Relaxed structures from a DFT study of the gas-phase insertion SiH3N(CH3)2 + SiCl2 → CH3N(CH3)SiH2SiHCl2

They can include metastable forms and fragments. Learned potentials proposed many of the starting structures.

A free molecule (2 C, 2 Cl, 9 H, 1 N and 2 Si atoms, singlet), relaxed in ωB97X-D3(BJ):
16
pbc="F F F"
C 1.741 0.616 -0.013
H 2.292 1.562 -0.157
H 2.145 0.122 0.884
H 1.95 -0.037 -0.882
N 0.32 0.879 0.15
C -0.29 1.552 -0.984
H -1.357 1.736 -0.791
H 0.197 2.529 -1.157
H -0.211 0.961 -1.916
Si -0.624 -0.069 1.219
H -1.913 0.622 1.483
H 0.13 -0.297 2.48
Si -1.1 -2.154 0.282
H -1.927 -3.128 1.03
Cl 0.698 -3.078 -0.115
Cl -2.05 -1.816 -1.514

The reactants' complex (2 C, 2 Cl, 9 H, 1 N and 2 Si atoms, singlet), relaxed in ωB97X-D3(BJ):
16
pbc="F F F"
C -0.452 1.273 -0.846
H 0.049 1.417 -1.814
H -0.27 2.152 -0.206
H -1.53 1.159 -1.016
N 0.077 0.042 -0.2
C 1.554 0.142 -0.082
H 2.001 0.083 -1.088
H 1.837 1.095 0.39
H 1.936 -0.695 0.516
Si -0.686 -0.157 1.434
H -2.051 0.397 1.39
H 0.15 0.71 2.307
H -0.607 -1.555 1.882
Cl -2.321 -1.653 -0.774
Si -0.316 -1.444 -1.527
Cl 0.626 -2.964 -0.364
